Relaxed structures: amorphous Ge28Ti22Te50 oxide

A learned potential made each cell by melting and quenching, and DFT then relaxed it at 0 K.

A cell of the glass, with its volume free (Ge9O66Te17Ti7), relaxed in r2SCAN+rVV10:
99
Lattice="11.2921 0 0 0 11.2921 0 0 0 11.2921" pbc="T T T"
O 2.42 3.159 0.121
O 8.427 6.503 0.359
O 5.346 7.827 0.63
O 7.521 4.161 0.69
O 4.739 4.485 0.707
O 7.774 0.588 0.796
O 1.326 5.676 0.789
Te 10.093 8.495 0.76
Te 6.475 5.809 0.889
Te 4.678 9.496 0.899
O 8.582 9.621 0.886
Te 4.036 2.748 0.985
O 0.133 9.897 0.992
O 10.221 4.357 1.114
Ge 0.018 0.304 1.376
O 1.474 1.056 2.072
Te 0.612 4.634 2.231
O 9.947 0.553 2.446
Ti 8.098 10.859 2.439
O 6.58 9.814 2.71
O 4.157 0.433 2.939
O 3.166 3.183 2.85
O 6.932 1.116 2.977
O 10.732 5.892 3.146
O 9.216 9.186 3.175
O 1.906 5.638 3.429
O 1.982 10.098 3.382
O 4.468 5.52 3.598
O 4.234 8.634 3.677
Te 2.199 0.607 3.778
O 9.585 2.807 3.755
O 7.035 4.465 3.783
O 6.608 7.269 3.868
Te 5.474 1.2 4.103
Ge 3.141 4.432 4.112
Ti 5.938 8.956 4.183
Ge 9.969 1.138 4.282
Ge 5.977 5.744 4.408
O 0.814 8.143 4.393
O 8.649 11.241 4.467
O 0.331 0.648 4.587
Ge 8.292 3.601 4.619
Ti 2.653 8.782 4.62
Te 0.142 6.474 4.889
Te 9.56 9.247 4.998
O 1.582 3.817 5.059
O 9.695 7.307 5.101
O 5.646 10.859 5.078
O 4.148 3.744 5.525
O 7.662 9.021 5.54
O 7.42 2.424 5.613
O 9.066 4.767 5.671
O 2.932 7.126 5.71
O 3.011 10.056 5.838
O 9.883 1.546 6.19
O 5.702 5.916 6.165
O 5.233 8.627 6.2
Te 1.012 2.864 6.595
Ge 4.412 7.071 6.593
O 4.151 1.187 6.657
Ti 4.497 10.672 6.851
Ti 4.244 2.997 7.129
Te 8.22 1.477 7.154
O 11.268 4.316 7.307
Ge 9.503 4.544 7.348
Te 7.128 8.634 7.411
O 0.082 7.624 7.64
O 2.489 3.259 7.695
O 6.4 10.34 7.722
O 6 2.598 7.796
O 8.962 8.891 7.813
Te 11.275 11.002 8.026
O 8.722 3.108 8.062
O 9.017 5.949 8.206
O 4.4 7.167 8.348
O 3.665 10.401 8.421
O 0.877 1.331 8.521
O 9.666 0.264 8.741
Ti 10.1 7.483 8.697
O 4.614 4.428 8.756
O 2.177 5.808 9.256
O 0.953 10.031 9.363
O 7.292 1.355 9.599
Te 6.271 3.095 9.609
Te 4.104 5.953 9.797
Ge 2.635 10.438 9.826
O 0.414 3.666 9.997
O 10.727 6.203 10.213
O 10.009 8.72 10.211
Ti 1.234 2.025 10.325
O 6.217 5.901 10.309
O 4.83 2.218 10.381
Ge 0.945 5.29 10.355
Te 7.6 10.961 10.481
O 2.561 0.682 10.62
O 3.229 9.187 10.913
O 5.754 10.42 10.863
Te 9.131 4.83 10.985
O 11.155 1.29 11.237

A cell of the glass, with its volume free (Ge9O66Te16Ti8), relaxed in r2SCAN+rVV10:
99
Lattice="11.251 0 0 0 11.251 0 0 0 11.251" pbc="T T T"
O 7.19 0.469 0.012
O 4.066 1.425 0.143
Te 1.625 3.075 0.244
Te 1.829 8.096 0.413
O 9.357 4.531 0.466
O 1.133 4.822 0.603
Ti 7.708 7.243 0.6
O 6.211 6.199 0.768
O 7.334 9.025 0.797
O 11.132 2.351 0.892
O 4.909 10.341 0.973
O 6.036 3.303 1.191
O 2.406 9.748 1.322
Te 10.619 5.7 1.41
O 4.042 7.832 1.372
Te 6.777 10.666 1.506
O 11.019 10.618 1.599
O 9.031 6.825 1.738
Ge 4.86 6.346 1.878
O 2.321 2.743 1.972
O 3.684 5.108 1.995
O 0.664 7.71 2.079
Ge 3.935 9.409 2.375
O 8.353 2.316 2.784
Ti 6.555 2.95 2.877
Te 0.733 0.171 3.013
O 5.721 1.302 3.123
Ti 3.247 3.79 3.224
O 5.597 9.374 3.206
O 3.474 10.984 3.251
O 10.274 0.776 3.489
O 5.633 6.521 3.483
O 3.208 8.32 3.704
O 5.096 3.807 3.776
Ge 0.333 8.025 3.818
O 10.908 3.514 3.983
O 0.978 9.791 3.972
O 11.07 6.285 4.062
O 9.975 8.611 4.224
O 3.215 2.147 4.333
O 2.214 4.755 4.331
Ge 5.837 8.032 4.318
O 7.423 3.85 4.437
Te 4.475 0.82 4.482
Te 9.282 2.114 4.466
O 7.544 8.198 4.601
Ge 0.508 4.807 4.726
O 8.076 0.565 4.947
O 1.495 7.699 5.467
Te 3.025 9.009 5.494
Te 6.048 4.17 5.704
Te 9.019 7.693 5.653
O 4.828 8.226 5.753
O 10.475 0.308 6.027
O 5.611 2.381 6.077
Ge 8.634 10.962 6.388
O 1.995 0.43 6.53
O 0.528 5.243 6.494
O 9.342 9.277 6.665
O 6.913 10.225 6.7
O 7.676 4.18 6.949
Ge 1.73 6.58 7.038
O 0.203 2.643 7.085
O 3.16 5.528 7.152
O 7.618 7.387 7.227
Te 0.427 0.751 7.413
O 2.852 8.158 7.373
O 8.78 0.626 7.918
Te 4.776 0.952 7.874
Ge 7.008 8.906 7.857
Ti 0.144 4.075 8.244
O 5.519 4.594 8.485
O 0.847 6.985 8.509
O 9.922 5.418 8.592
O 4.027 2.471 8.66
Te 7.436 4.926 8.681
O 5.51 8.547 8.675
Ti 3.654 4.747 8.787
O 6.337 0.895 8.892
O 1.749 4.234 8.927
Ti 3.831 8.095 8.977
O 7.903 9.615 9.234
O 3.901 11.051 9.194
Te 10.219 7.169 9.293
Ti 8.067 0.099 9.501
O 3.663 6.445 9.578
O 10.696 3.051 9.668
O 7.914 3.384 9.653
O 8.421 6.987 10.251
O 3.041 9.07 10.306
O 9.871 0.153 10.361
Te 5.26 2.758 10.713
O 3.908 4.069 10.703
O 0.393 9.096 10.725
O 1.591 0.368 10.811
Ti 3.377 11.019 10.919
O 10.983 6.635 10.965
Te 9.489 2.739 11.087
Ge 0.054 10.792 11.113

A cell of the glass, with its volume free (Ge10O68Te17Ti7), relaxed in r2SCAN+rVV10:
102
Lattice="11.4353 0 0 0 11.4353 0 0 0 11.4353" pbc="T T T"
O 11.417 0.314 0.122
O 5.831 3.122 0.174
O 11.143 4.165 0.272
O 4.869 9.548 0.294
O 10.324 6.835 0.536
Ge 9.635 3.26 0.693
Ge 8.628 6.377 0.835
O 2.648 11.033 0.756
O 10.457 9.569 0.963
O 8.09 2.199 1.093
O 2.561 3.32 1.07
O 8.525 4.629 1.144
Te 6.407 10.255 1.119
Te 4.028 1.88 1.311
O 1.479 6.227 1.348
Ti 0.353 7.791 1.48
Te 10.301 11.419 1.642
O 5.632 0.424 1.706
Ti 6.788 3.442 1.912
Ge 2.003 4.667 2.022
O 6.222 5.245 1.994
O 10.447 2.391 2.075
O 4.181 7.239 2.279
O 1.814 8.782 2.345
O 8.309 6.968 2.512
O 5.102 2.796 2.584
O 6.797 9.319 2.738
Ti 2.31 10.939 2.67
O 0.431 11.189 2.67
O 3.016 1.172 2.804
O 10.783 7.876 2.963
Te 8.923 8.658 3.054
O 0.804 4.223 3.241
O 3.355 4.918 3.154
Ti 5.069 5.777 3.21
O 3.905 9.918 3.189
O 7.609 3.374 3.514
Te 3.2 8.228 3.535
Ti 11.013 3.039 3.718
O 0.269 1.634 4.558
O 5.458 7.052 4.558
O 5.258 4.49 4.698
O 1.935 10.717 4.675
O 9.864 3.955 4.837
Te 3.738 3.418 4.862
O 8.864 8.232 4.901
O 10.367 10.553 5.014
Ge 8.11 3.88 5.098
Ge 0.458 0.022 5.239
O 2.601 4.787 5.601
O 7.537 5.432 5.656
O 7.702 2.438 6.027
Ge 9.991 9.118 5.994
Ti 6.231 6.615 6.122
O 0.114 8.324 6.205
O 6.609 8.374 6.545
Te 3.868 10.224 6.496
O 4.149 3.242 6.773
O 2.111 6.773 6.843
O 3.44 0.541 6.934
O 0.484 0.132 7.024
O 11.122 2.683 6.979
Te 11.049 4.668 7.181
O 4.796 6.009 7.163
O 9.211 4.534 7.498
Te 3.165 5.132 7.455
O 9.134 9.301 7.48
O 2.499 9.387 7.451
Te 7.125 9.817 7.637
Ge 7.341 2.106 7.687
O 5.79 1.35 7.897
Te 1.072 7.962 7.863
O 5.063 9.977 7.952
O 11.11 6.492 8.236
Te 0.389 1.539 8.327
Ti 4.039 1.822 8.282
O 2.098 2.246 8.31
O 7.488 6.594 8.272
O 8.455 1.041 8.566
O 7.18 3.526 8.725
Ge 8.103 5.023 8.862
O 0.085 4.113 8.997
O 4.369 3.48 9.25
O 2.484 6.676 9.442
O 7.19 9.065 9.351
O 5.018 7.471 9.718
O 1.412 10.854 9.703
Ge 6.779 7.328 9.793
O 3.924 0.656 9.884
O 9.306 5.456 10.134
O 6.683 5.388 10.227
Te 11.245 5.535 10.364
O 9.418 2.581 10.469
Ge 5.289 4.3 10.468
Te 11.26 10.052 10.519
Te 3.244 10.454 10.491
Te 7.945 1.342 10.554
Te 3.559 7.131 10.892
O 0.947 8.643 11.194
O 8.921 11.325 11.159
O 4.121 5.371 11.319
O 7.61 7.498 11.371

A cell of the glass, with its volume free (Ge9O66Te17Ti7), relaxed in r2SCAN+rVV10:
99
Lattice="11.3754 0 0 0 11.3754 0 0 0 11.3754" pbc="T T T"
O 3.538 1.306 0.108
O 7.379 8.363 0.12
Te 6.208 0.496 0.201
O 8.4 5.843 0.488
O 10.665 9.648 0.49
O 0.88 2.017 0.582
Te 10.56 1.207 0.863
Te 2.164 6.81 1.205
Ge 8.288 7.404 1.278
Te 2.532 1.741 1.786
O 9.904 2.693 1.812
O 1.922 8.518 1.772
O 5.014 8.531 1.755
O 7.264 1.86 1.913
Te 7.951 3.61 1.86
O 6.289 11.042 1.881
O 2.617 3.558 1.972
O 9.842 7.672 1.961
O 6.111 4.312 2.113
O 11.173 0.1 2.37
Te 10.729 9.482 2.388
O 1.104 6.1 2.619
O 8.805 9.955 2.633
O 4.489 1.624 2.67
O 7.236 7.069 2.682
O 4.367 6.247 3.112
Ti 6.039 1.009 3.23
Te 5.575 7.681 3.352
Te 5.026 4.286 3.706
Te 0.824 4.563 3.796
O 7.74 0.7 4.348
Ge 8.527 10.533 4.285
Te 3.038 10.767 4.288
O 2.095 1.304 4.357
O 6.327 2.601 4.425
O 5.273 11.016 4.525
O 1.256 9.998 4.563
O 6.27 5.381 4.712
O 2.392 4.767 4.8
O 10.187 10.426 4.752
O 11.291 5.787 4.941
O 3.514 8.875 4.951
Te 1.854 7.878 5.128
O 0.296 2.765 5.359
O 7.493 9.584 5.396
O 9.215 4.306 5.503
Te 9.244 6.234 5.463
Ge 7.301 2.04 5.877
O 4.556 4.091 5.915
Ge 6.138 10.593 6.022
Ti 11.359 10.21 6.127
O 3.12 11.302 6.142
Te 1.893 1.663 6.2
O 9.036 1.763 6.305
Ge 10.202 3.059 6.277
Ge 3.29 5.167 6.492
O 2.783 6.865 6.474
O 7.655 6.21 6.625
O 1.003 8.672 6.623
Ti 6.24 5.029 6.658
O 0.536 0.456 6.789
O 6.547 0.72 6.821
O 6.964 3.413 6.977
O 10.113 6.978 6.953
O 5.428 9.564 7.241
O 9.979 9.664 7.196
O 2.273 4.269 7.599
O 4.75 5.801 7.646
O 10.941 3.374 7.799
Te 8.963 8.388 8.153
Te 3.779 9.345 8.194
O 8.013 10.038 8.815
O 3.743 11.088 8.997
O 2.202 2.028 9.135
Te 8.736 0.403 9.178
Ti 2.419 3.866 9.344
O 9.353 4.933 9.445
O 6.602 5.444 9.365
Te 0.897 6.78 9.427
Ge 10.55 3.634 9.48
O 4.64 8.275 9.47
O 10.268 8.275 9.512
O 1.486 8.6 9.533
O 10.444 11.074 9.456
Ti 4.721 5.842 9.633
O 2.663 6.084 9.598
O 4.122 4.132 9.939
Ge 2.667 0.641 10.083
O 0.7 4.319 10.054
O 9.914 2.2 10.189
Ti 0.076 9.753 10.266
Ge 7.891 4.977 10.412
O 1.434 10.941 10.632
O 5.489 10.286 10.869
O 8.058 0.193 10.979
O 5.086 6.648 11.221
O 7.614 3.476 11.334
O 0.624 6.818 11.328
Ti 5.575 8.453 11.34

A cell of the glass, with its volume free (Ge9O66Te16Ti8), relaxed in r2SCAN+rVV10:
99
Lattice="11.2844 0 0 0 11.2844 0 0 0 11.2844" pbc="T T T"
O 1.555 3.056 0.017
O 2.49 6.488 0.266
Ge 0.757 6.808 0.251
O 4.631 4.766 0.396
Ti 5.783 6.064 0.428
O 3.389 0.822 0.486
O 6.797 1.204 0.59
O 6.604 9.741 0.622
Te 8.259 11.208 0.864
O 7.256 5.458 1.474
O 0.966 8.187 1.611
Te 5.048 9.444 1.6
O 0.21 5.897 1.69
O 5.455 7.374 1.697
O 9.336 1.309 1.782
Te 7.878 3.783 2.11
Ge 3.275 0.741 2.27
O 1.482 1.353 2.354
O 4.999 0.001 2.572
Ge 1.043 9.637 2.638
O 2.653 10.334 2.652
O 10.866 10.552 2.682
O 7.908 10.797 2.72
Te 7.328 7.683 3.034
O 9.354 4.546 3.061
Ti 0.987 6.784 3.123
O 3.602 2.274 3.215
Ti 9.617 0.447 3.43
O 6.588 3.62 3.428
O 5.962 9.118 3.352
O 2.595 6.089 3.626
Te 1.786 2.6 3.806
O 1.15 8.514 4.031
Ti 6.491 0.157 4.065
O 8.739 8.369 4.129
O 7.965 1.431 4.32
O 10.912 6.324 4.253
Te 4.17 5.147 4.449
O 6.721 6.56 4.387
O 10.634 1.577 4.53
Ge 9.775 4.952 4.781
O 5.577 1.443 4.933
O 1.878 1.223 5.07
O 9.706 10.522 5.056
Ti 6.912 2.734 5.237
Te 3.517 8.469 5.196
O 3.07 4.002 5.365
O 7.117 10.4 5.375
O 8.311 4.154 5.473
Te 10.071 8.122 5.514
O 11.077 4.134 5.635
O 4.199 6.696 5.678
O 9.11 6.405 5.888
Te 11.255 0.5 5.989
O 5.853 4.496 5.977
O 4.756 9.64 6.055
Ti 7.236 5.839 6.156
O 2.357 8.4 6.618
Ge 8.427 10.553 6.56
O 9.123 8.929 7.024
O 9.512 0.616 7.087
O 6.83 2.416 7.077
Te 1.638 6.375 7.124
O 0.42 2.035 7.156
O 6.618 7.147 7.23
O 0.022 7.303 7.427
Te 10.739 3.629 7.563
Ge 5.541 9.976 7.621
Te 3.323 1.357 7.655
O 7.169 10.585 7.896
Ti 5.959 3.778 7.961
O 1.007 4.613 7.951
O 7.654 4.911 7.964
O 4.595 0.08 8.237
O 4.293 2.84 8.183
O 0.332 9.986 8.315
O 4.939 5.388 8.409
O 2.454 6.736 8.765
Ge 5.643 7.012 8.767
O 5.165 8.719 8.756
Ti 10.516 8.401 8.975
O 9.298 7.056 9.085
O 2.299 1.212 9.209
Te 10.756 0.044 9.366
Ge 8.358 5.657 9.43
O 10.953 2.858 9.481
O 6.533 3.234 9.744
Te 6.761 1.374 9.891
O 9.631 9.882 9.881
O 8.597 1.214 10.047
O 6.897 6.483 10.08
Te 3.268 5.448 10.158
O 4.559 6.904 10.324
O 0.266 7.99 10.346
O 0.35 5.372 10.429
O 9.031 4.549 10.567
O 0.608 0.163 11.006
Ge 1.921 1.381 10.969
Te 10.913 3.782 11.114

A cell of the glass, with its volume free (Ge10O68Te17Ti7), relaxed in r2SCAN+rVV10:
102
Lattice="11.2661 0 0 0 11.2661 0 0 0 11.2661" pbc="T T T"
Ti 11.031 1.721 0.01
Ti 7.854 0.554 0.285
Ti 4.693 0.265 0.366
Ge 0.437 9.845 0.399
Te 4.55 7.988 0.633
O 1.4 2.336 0.677
O 7.75 2.399 0.704
O 4.057 1.863 0.772
Ge 4.631 3.634 0.93
O 1.939 9.08 0.917
O 9.713 0.676 1.026
O 8.245 5.21 0.984
O 5.524 5.303 0.967
O 7.886 10.05 0.985
O 10.394 3.266 1.129
O 4.504 9.802 1.138
O 6.357 7.666 1.276
Ge 8.752 3.528 1.607
O 3.194 4.462 1.573
O 11.122 7.055 1.551
O 6.152 0.494 1.701
Te 1.372 3.903 1.702
O 10.858 9.868 1.99
Te 6.919 5.975 2.134
O 5.539 3.234 2.455
Ge 7.652 9.199 2.496
O 8.322 7.54 2.646
Ge 2.506 9.197 2.626
Ge 9.945 0.063 2.715
O 3.763 7.972 2.753
O 2.599 10.926 3.017
O 8.883 1.544 3.162
O 2.086 2.678 3.219
Te 10.793 7.86 3.229
Te 6.135 1.611 3.252
O 8.467 3.984 3.296
O 6.135 9.318 3.358
O 0.025 0.791 3.605
O 8.787 10.197 3.561
Ge 1.757 1.041 3.712
O 1.296 8.426 3.652
Te 4.287 5.768 4.121
O 4.612 1.036 4.194
O 11.21 6.199 4.236
Te 9.173 2.55 4.76
Ge 5.843 8.724 4.98
O 4.925 4.259 5.075
O 2.709 5.801 5.117
O 5.274 7.036 5.131
O 6.777 11.236 5.418
O 1.988 1.4 5.498
O 7.382 2.818 5.459
O 9.296 0.818 5.651
Ti 0.974 6.164 5.703
O 4.571 9.698 5.694
O 7.376 8.709 5.814
O 10.026 9.043 5.755
Ti 8.531 10.316 5.839
Ti 5.13 0.18 5.931
O 1.015 10.379 6.186
Te 8.577 6.076 6.339
O 1.28 7.841 6.316
Te 2.938 3.171 6.435
O 0.726 4.361 6.432
Ti 6.135 3.668 6.53
O 4.573 2.105 6.575
O 6.807 5.303 6.643
O 9.2 4.357 6.977
O 10.61 6.377 7.022
Ge 1.463 0.598 7.112
Te 0.066 9.049 7.15
O 3.085 11.228 7.54
O 8.78 10.547 7.613
O 4.309 4.336 7.732
O 5.7 0.084 7.819
O 1.96 2.284 7.812
Te 10.951 4.725 8.033
O 8.367 6.916 7.988
O 11.202 0.366 8.074
O 6.593 2.719 8.175
Te 9.406 1.058 8.349
O 1.383 5.747 8.48
Te 3.579 9.719 8.642
Te 5.209 1.593 8.845
Te 6.706 7.739 8.821
O 1.878 9.105 9.005
Ge 4.644 5.065 9.323
O 6.182 5.958 9.331
O 10.418 2.265 9.686
O 8.705 0.303 9.95
O 3.487 6.241 9.898
O 10.533 6.277 10.021
O 7.991 8.087 10.119
O 3.73 10.954 10.091
O 5.331 8.52 10.175
Te 1.54 6.392 10.259
O 6.125 0.791 10.437
O 4.778 3.675 10.389
O 10.682 8.863 10.606
O 0.628 0.106 10.922
O 1.315 4.7 11.003
Te 9.585 7.398 11.189
